Relaxed structures from a DFT study of AlHMe2 adsorbed on amorphous HfO2 with 6.7 OH per nm²

They can include metastable forms and reference structures, such as a clean host or a free molecule. Learned potentials proposed many of the starting structures, and made any amorphous part.

A slab (AlC2H21Hf28O63), relaxed in r2SCAN+rVV10 with the first 49 atoms held:
115
Lattice="11.0452 0 0 -0.3012 10.8186 0 0 0 34" pbc="T T F"
H 3.936 6.808 5
O 4.146 7.473 5.655
H 0.503 1.544 6.021
H 2.618 3.776 6.006
O 1.034 0.885 6.479
O 1.971 3.436 6.627
H 6.892 8.544 6.691
O 1.544 9.102 6.869
O 9.528 8.735 7.066
Hf 3.057 7.979 7.209
H 4.377 10.627 7.22
O 2.018 6.307 7.3
O 4.565 9.685 7.311
O 6.901 8.257 7.61
Hf -0.088 9.996 7.559
O 10.165 4.413 7.75
Hf 2.333 1.742 7.914
O 4.261 1.958 7.916
Hf 1.026 4.792 7.981
H 6.879 6.044 7.958
O 9.872 0.572 8.287
O 6.962 5.309 8.578
O 7.571 2.533 8.751
Hf 8.725 8.243 8.782
O 1.72 0.124 8.932
Hf 5.617 9.168 9.042
O 1.548 3.061 9.13
Hf 8.717 4.309 9.109
O 3.958 7.954 9.117
Hf 5.618 2.347 9.356
O 9.403 6.454 9.389
O 10.53 9.066 9.431
O 5.564 0.263 9.567
Hf 8.797 1.012 9.78
O 7.66 9.826 9.836
O 0.983 5.385 9.872
O 5.046 4.194 9.951
O 6.887 7.56 9.973
O 9.74 2.813 10.215
Hf 6.206 5.764 10.69
O 1.466 8.172 10.661
Hf 0.733 10.249 10.7
Hf -0.152 6.857 10.828
Hf 0.517 3.438 10.92
O 7.726 4.499 10.956
O 4.279 2.079 11.061
O 6.846 1.814 11.203
Hf 3.387 7.977 11.179
O 5.192 9.052 11.168
O 9.988 0.156 11.236
O 1.001 1.476 11.326
O 4.166 6.115 11.326
Hf 5.189 0.308 11.625
O 10.308 5.041 11.598
O 2.801 10.186 11.559
Hf 7.398 8.683 11.746
Hf 4.024 4.003 11.755
O 9.389 8.072 11.79
O 2.091 3.866 12.164
O 6.72 6.879 12.469
O 6.712 10.457 12.475
Hf 7.481 3.13 12.612
O 5.761 4.24 12.609
O 0.462 9.868 12.761
Hf 10.794 1.063 12.964
O 0.399 6.889 12.955
O 8.862 1.732 13.203
O -0.057 3.138 13.224
O 3.001 8.117 13.239
O 4.458 0.183 13.515
Hf 10.227 5.136 13.579
Hf 2.296 10.125 13.721
O 8.282 4.656 13.801
Hf 10.102 8.599 13.838
O 7.938 8.762 13.846
H 5.788 4.831 13.933
O 3.233 5.173 13.993
Hf 7.919 0.147 14.128
O 1.594 1.215 14.053
O 6.585 1.867 14.108
Hf 1.876 3.306 14.166
Hf 1.991 6.726 14.334
O 9.623 10.576 14.334
O 3.914 2.844 14.35
Hf 7.398 6.666 14.374
O 9.422 6.771 14.562
O 0.767 5.028 14.806
O 5.885 5.265 14.857
O 1.07 8.622 14.994
Hf 4.957 1.309 15.115
O 3.146 10.675 15.688
O 6.259 10.683 15.702
Hf 4.209 4.631 15.835
O 6.607 7.638 15.931
H 9.809 8.748 15.896
H 6.178 9.75 15.984
O 3.037 6.455 16.117
O 2.356 3.579 16.25
H 2.518 10.763 16.416
H 6.033 7.147 16.537
O 5.072 2.771 16.645
Al 0.256 8.842 16.625
H 0.824 0.625 16.68
H 1.685 4.122 16.679
H 3.084 6.866 16.983
H 0.385 6.319 17.25
C 0.51 10.633 17.415
H 5.492 2.775 17.506
O 4.896 5.464 17.533
C 0.463 7.267 17.792
H 11 0.01 18.07
H 5.572 5.129 18.122
H 1.388 10.744 18.065
H 1.388 7.24 18.379
H 10.691 7.274 18.522

A slab (AlC2H21Hf28O63), relaxed in r2SCAN+rVV10 with the first 49 atoms held:
115
Lattice="11.0452 0 0 -0.3012 10.8186 0 0 0 34" pbc="T T F"
H 3.936 6.808 5
O 4.146 7.473 5.655
H 0.503 1.544 6.021
H 2.618 3.776 6.006
O 1.034 0.885 6.479
O 1.971 3.436 6.627
H 6.892 8.544 6.691
O 1.544 9.102 6.869
O 9.528 8.735 7.066
Hf 3.057 7.979 7.209
H 4.377 10.627 7.22
O 2.018 6.307 7.3
O 4.565 9.685 7.311
O 6.901 8.257 7.61
Hf -0.088 9.996 7.559
O 10.165 4.413 7.75
Hf 2.333 1.742 7.914
O 4.261 1.958 7.916
Hf 1.026 4.792 7.981
H 6.879 6.044 7.958
O 9.872 0.572 8.287
O 6.962 5.309 8.578
O 7.571 2.533 8.751
Hf 8.725 8.243 8.782
O 1.72 0.124 8.932
Hf 5.617 9.168 9.042
O 1.548 3.061 9.13
Hf 8.717 4.309 9.109
O 3.958 7.954 9.117
Hf 5.618 2.347 9.356
O 9.403 6.454 9.389
O 10.53 9.066 9.431
O 5.564 0.263 9.567
Hf 8.797 1.012 9.78
O 7.66 9.826 9.836
O 0.983 5.385 9.872
O 5.046 4.194 9.951
O 6.887 7.56 9.973
O 9.74 2.813 10.215
Hf 6.206 5.764 10.69
O 1.466 8.172 10.661
Hf 0.733 10.249 10.7
Hf -0.152 6.857 10.828
Hf 0.517 3.438 10.92
O 7.726 4.499 10.956
O 4.279 2.079 11.061
O 6.846 1.814 11.203
Hf 3.387 7.977 11.179
O 5.192 9.052 11.168
O 9.988 0.156 11.236
O 1.003 1.477 11.327
O 4.167 6.115 11.33
Hf 5.191 0.308 11.627
O 10.305 5.042 11.597
O 2.799 10.187 11.558
Hf 7.399 8.684 11.744
Hf 4.03 3.997 11.764
O 9.391 8.073 11.791
O 2.091 3.888 12.162
O 6.725 6.88 12.469
O 6.717 10.458 12.471
Hf 7.476 3.132 12.613
O 5.765 4.255 12.619
O 0.46 9.866 12.76
Hf 10.79 1.061 12.962
O 0.398 6.887 12.953
O 8.861 1.735 13.207
O -0.058 3.138 13.212
O 3.001 8.118 13.239
O 4.463 0.168 13.514
Hf 10.225 5.133 13.577
Hf 2.298 10.126 13.719
O 8.278 4.66 13.805
Hf 10.101 8.6 13.835
O 7.939 8.761 13.843
H 5.774 4.856 13.956
O 3.241 5.185 14.013
Hf 7.916 0.149 14.127
O 1.586 1.212 14.052
O 6.58 1.867 14.096
Hf 1.873 3.297 14.155
O 3.904 2.834 14.298
Hf 1.988 6.724 14.324
O 9.621 10.574 14.335
Hf 7.404 6.666 14.37
O 9.426 6.771 14.56
O 0.764 5.023 14.803
O 5.872 5.293 14.879
O 1.072 8.623 14.994
Hf 4.952 1.32 15.109
O 3.138 10.689 15.685
O 6.252 10.687 15.693
Hf 4.194 4.633 15.85
O 6.637 7.668 15.931
H 9.814 8.739 15.911
H 6.174 9.755 15.975
O 3.006 6.466 16.142
O 2.352 3.553 16.235
H 2.504 10.798 16.404
H 0.804 0.661 16.646
O 5.071 2.776 16.607
H 6.107 7.157 16.553
Al 0.265 8.875 16.619
H 1.668 4.074 16.67
H 2.759 6.832 16.995
H 0.461 6.363 17.347
C 0.496 10.676 17.389
H 5.469 2.936 17.467
O 4.883 5.192 17.634
C 0.533 7.34 17.836
H 10.977 0.048 18.035
H 1.367 10.807 18.044
H 4.694 5.93 18.211
H 1.462 7.363 18.421
H 10.777 7.365 18.583

A slab (AlC2H21Hf28O63), relaxed in r2SCAN+rVV10 with the first 49 atoms held:
115
Lattice="11.0452 0 0 -0.3012 10.8186 0 0 0 34" pbc="T T F"
H 3.936 6.808 5
O 4.146 7.473 5.655
H 0.503 1.544 6.021
H 2.618 3.776 6.006
O 1.034 0.885 6.479
O 1.971 3.436 6.627
H 6.892 8.544 6.691
O 1.544 9.102 6.869
O 9.528 8.735 7.066
Hf 3.057 7.979 7.209
H 4.377 10.627 7.22
O 2.018 6.307 7.3
O 4.565 9.685 7.311
O 6.901 8.257 7.61
Hf -0.088 9.996 7.559
O 10.165 4.413 7.75
Hf 2.333 1.742 7.914
O 4.261 1.958 7.916
Hf 1.026 4.792 7.981
H 6.879 6.044 7.958
O 9.872 0.572 8.287
O 6.962 5.309 8.578
O 7.571 2.533 8.751
Hf 8.725 8.243 8.782
O 1.72 0.124 8.932
Hf 5.617 9.168 9.042
O 1.548 3.061 9.13
Hf 8.717 4.309 9.109
O 3.958 7.954 9.117
Hf 5.618 2.347 9.356
O 9.403 6.454 9.389
O 10.53 9.066 9.431
O 5.564 0.263 9.567
Hf 8.797 1.012 9.78
O 7.66 9.826 9.836
O 0.983 5.385 9.872
O 5.046 4.194 9.951
O 6.887 7.56 9.973
O 9.74 2.813 10.215
Hf 6.206 5.764 10.69
O 1.466 8.172 10.661
Hf 0.733 10.249 10.7
Hf -0.152 6.857 10.828
Hf 0.517 3.438 10.92
O 7.726 4.499 10.956
O 4.279 2.079 11.061
O 6.846 1.814 11.203
Hf 3.387 7.977 11.179
O 5.192 9.052 11.168
O 9.94 0.17 11.28
O 0.982 1.486 11.339
O 4.189 6.127 11.353
O 2.765 10.172 11.537
Hf 5.171 0.3 11.636
O 10.295 5.048 11.604
Hf 4.045 3.95 11.828
O 9.413 8.092 11.794
Hf 7.388 8.74 11.754
O 2.07 4.004 12.147
O 6.761 6.935 12.487
O 6.661 10.466 12.536
Hf 7.488 3.134 12.605
O 5.824 4.316 12.602
O 0.414 9.918 12.731
O 0.38 6.884 12.938
Hf 10.779 1.08 12.97
O -0.069 3.152 13.184
O 2.996 8.115 13.246
O 8.848 1.699 13.305
O 4.391 0.137 13.495
Hf 10.238 5.144 13.588
Hf 10.169 8.567 13.747
Hf 2.234 10.083 13.738
O 3.87 2.821 13.816
O 8.301 4.691 13.818
H 5.827 4.884 13.922
O 8.02 8.842 13.853
O 1.549 1.238 14.047
O 6.518 1.901 14.068
Hf 1.88 3.323 14.095
O 3.252 5.269 14.107
Hf 7.849 0.179 14.253
Hf 7.439 6.718 14.376
Hf 1.918 6.813 14.389
O 9.725 10.558 14.548
O 9.474 6.832 14.628
O 0.783 5.01 14.81
O 5.92 5.337 14.849
O 0.985 8.639 14.865
Hf 4.794 1.439 14.973
O 5.943 10.716 15.571
O 3.044 10.767 15.677
Hf 4.232 4.88 15.869
O 6.638 7.697 15.913
H 5.787 9.805 15.867
H 8.506 0.851 16.145
O 2.696 3.389 16.106
H -0.047 2.564 16.25
O 2.903 6.566 16.223
Al 10.032 0.174 16.344
O 5.253 3.024 16.385
H 6.21 3.14 16.423
H 2.429 10.817 16.414
H 6.097 7.226 16.565
H 2.045 3.398 16.817
H 1.194 1.45 16.854
C 0.128 1.685 16.883
H 3.015 7.06 17.039
H 8.906 8.65 17.049
H 10.644 8.794 17.318
C 9.694 9.334 17.382
O 4.942 5.778 17.524
H 10.923 1.983 17.908
H 5.583 5.343 18.091
H 9.506 9.533 18.442

A slab (AlC2H21Hf28O63), relaxed in r2SCAN+rVV10 with the first 49 atoms held:
115
Lattice="11.0452 0 0 -0.3012 10.8186 0 0 0 34" pbc="T T F"
H 3.936 6.808 5
O 4.146 7.473 5.655
H 0.503 1.544 6.021
H 2.618 3.776 6.006
O 1.034 0.885 6.479
O 1.971 3.436 6.627
H 6.892 8.544 6.691
O 1.544 9.102 6.869
O 9.528 8.735 7.066
Hf 3.057 7.979 7.209
H 4.377 10.627 7.22
O 2.018 6.307 7.3
O 4.565 9.685 7.311
O 6.901 8.257 7.61
Hf -0.088 9.996 7.559
O 10.165 4.413 7.75
Hf 2.333 1.742 7.914
O 4.261 1.958 7.916
Hf 1.026 4.792 7.981
H 6.879 6.044 7.958
O 9.872 0.572 8.287
O 6.962 5.309 8.578
O 7.571 2.533 8.751
Hf 8.725 8.243 8.782
O 1.72 0.124 8.932
Hf 5.617 9.168 9.042
O 1.548 3.061 9.13
Hf 8.717 4.309 9.109
O 3.958 7.954 9.117
Hf 5.618 2.347 9.356
O 9.403 6.454 9.389
O 10.53 9.066 9.431
O 5.564 0.263 9.567
Hf 8.797 1.012 9.78
O 7.66 9.826 9.836
O 0.983 5.385 9.872
O 5.046 4.194 9.951
O 6.887 7.56 9.973
O 9.74 2.813 10.215
Hf 6.206 5.764 10.69
O 1.466 8.172 10.661
Hf 0.733 10.249 10.7
Hf -0.152 6.857 10.828
Hf 0.517 3.438 10.92
O 7.726 4.499 10.956
O 4.279 2.079 11.061
O 6.846 1.814 11.203
Hf 3.387 7.977 11.179
O 5.192 9.052 11.168
O 9.972 0.155 11.252
O 0.986 1.475 11.327
O 4.168 6.118 11.336
O 2.8 10.192 11.547
Hf 5.188 0.314 11.627
O 10.302 5.046 11.6
Hf 7.378 8.695 11.741
Hf 4.032 3.992 11.778
O 9.398 8.091 11.785
O 2.088 3.892 12.154
O 6.729 6.884 12.466
O 6.711 10.463 12.477
Hf 7.478 3.126 12.621
O 5.778 4.261 12.613
O 0.464 9.869 12.75
O 0.381 6.895 12.939
Hf 10.79 1.054 12.979
O 8.865 1.728 13.244
O -0.067 3.145 13.213
O 2.972 8.133 13.246
O 4.467 0.163 13.504
Hf 10.219 5.144 13.584
Hf 10.102 8.586 13.747
Hf 2.302 10.145 13.72
O 8.277 4.68 13.808
O 7.938 8.76 13.827
H 5.783 4.854 13.95
O 1.589 1.224 14.021
O 3.219 5.199 14.009
Hf 7.91 0.142 14.141
O 6.57 1.866 14.084
Hf 1.87 3.308 14.149
O 3.901 2.842 14.243
Hf 1.963 6.741 14.341
Hf 7.396 6.679 14.372
O 9.625 10.524 14.36
O 9.432 6.818 14.591
O 0.752 5.035 14.806
O 5.872 5.301 14.868
O 0.957 8.597 15.015
Hf 4.927 1.335 15.103
O 3.109 10.728 15.664
O 6.229 10.698 15.687
Hf 4.189 4.675 15.847
O 6.575 7.696 15.888
H 6.138 9.769 15.979
O 2.988 6.481 16.131
O 2.37 3.559 16.218
H 2.663 0.027 16.302
H 8.926 8.948 16.442
H 6.073 7.195 16.542
O 5.071 2.812 16.577
H 1.683 4.059 16.673
Al 0.563 9.114 16.769
H 0.88 10.721 16.782
H 2.859 6.981 16.946
C 9.719 8.669 17.142
H 9.582 7.602 17.343
H 5.463 2.948 17.444
O 4.886 5.261 17.611
H 2.832 8.503 18.009
C 1.76 8.301 18.142
H 9.472 9.196 18.073
H 4.637 5.944 18.233
H 1.613 7.234 18.353
H 1.503 8.807 19.08

A slab (AlC2H21Hf28O63), relaxed in r2SCAN+rVV10 with the first 49 atoms held:
115
Lattice="11.0452 0 0 -0.3012 10.8186 0 0 0 34" pbc="T T F"
H 3.936 6.808 5
O 4.146 7.473 5.655
H 0.503 1.544 6.021
H 2.618 3.776 6.006
O 1.034 0.885 6.479
O 1.971 3.436 6.627
H 6.892 8.544 6.691
O 1.544 9.102 6.869
O 9.528 8.735 7.066
Hf 3.057 7.979 7.209
H 4.377 10.627 7.22
O 2.018 6.307 7.3
O 4.565 9.685 7.311
O 6.901 8.257 7.61
Hf -0.088 9.996 7.559
O 10.165 4.413 7.75
Hf 2.333 1.742 7.914
O 4.261 1.958 7.916
Hf 1.026 4.792 7.981
H 6.879 6.044 7.958
O 9.872 0.572 8.287
O 6.962 5.309 8.578
O 7.571 2.533 8.751
Hf 8.725 8.243 8.782
O 1.72 0.124 8.932
Hf 5.617 9.168 9.042
O 1.548 3.061 9.13
Hf 8.717 4.309 9.109
O 3.958 7.954 9.117
Hf 5.618 2.347 9.356
O 9.403 6.454 9.389
O 10.53 9.066 9.431
O 5.564 0.263 9.567
Hf 8.797 1.012 9.78
O 7.66 9.826 9.836
O 0.983 5.385 9.872
O 5.046 4.194 9.951
O 6.887 7.56 9.973
O 9.74 2.813 10.215
Hf 6.206 5.764 10.69
O 1.466 8.172 10.661
Hf 0.733 10.249 10.7
Hf -0.152 6.857 10.828
Hf 0.517 3.438 10.92
O 7.726 4.499 10.956
O 4.279 2.079 11.061
O 6.846 1.814 11.203
Hf 3.387 7.977 11.179
O 5.192 9.052 11.168
O 10.127 0.219 11.081
O 1.068 1.525 11.395
O 4.197 6.094 11.35
O 2.803 10.161 11.538
Hf 5.082 0.233 11.618
O 10.287 5.022 11.641
Hf 4.014 3.964 11.811
O 9.359 7.99 11.795
Hf 7.412 8.809 11.824
O 2.088 3.979 12.168
Hf 7.656 3.069 12.44
O 6.75 6.881 12.505
O 5.869 4.298 12.615
O 6.515 10.492 12.613
O 0.434 9.894 12.739
O 0.375 6.885 12.95
Hf 10.801 0.985 12.97
O 8.886 1.631 13.092
O -0.068 3.121 13.243
O 3.045 8.134 13.223
O 4.367 0.225 13.518
H 5.812 4.694 13.523
Hf 10.239 5.168 13.631
Hf 10.022 8.668 13.706
Hf 2.216 10.089 13.81
O 8.343 4.383 14.003
O 3.338 5.317 14.039
Hf 8.1 0.042 14.122
O 1.58 1.211 14.094
O 3.935 2.894 14.085
Hf 1.858 3.265 14.119
O 7.877 8.74 14.094
O 6.716 2.256 14.295
Hf 1.937 6.856 14.332
Hf 7.238 6.825 14.414
O 9.306 6.772 14.554
O 9.745 10.572 14.642
O 0.801 5.041 14.795
O 1.121 8.658 14.901
Hf 4.955 1.325 15.024
O 6.125 5.066 15.124
Al 7.272 3.661 15.32
O 5.846 7.884 15.434
O 6.137 10.697 15.513
H 5.888 9.744 15.594
H 4.976 7.552 15.685
O 3.436 0.005 15.753
Hf 4.177 4.711 15.801
O 3.069 6.576 16.141
O 2.444 3.488 16.171
H 2.84 0.09 16.502
O 5.186 2.843 16.483
H 1.771 3.939 16.693
C 8.273 3.344 16.96
H 9.23 3.877 16.963
H 8.689 6.729 16.995
H 2.917 6.957 17.008
H 8.503 2.281 17.093
H 5.291 2.974 17.432
H 7.07 6.205 17.565
O 4.637 5.06 17.723
C 7.932 6.838 17.774
H 7.614 7.877 17.825
H 7.731 3.668 17.853
H 4.598 5.833 18.285
H 8.375 6.533 18.721
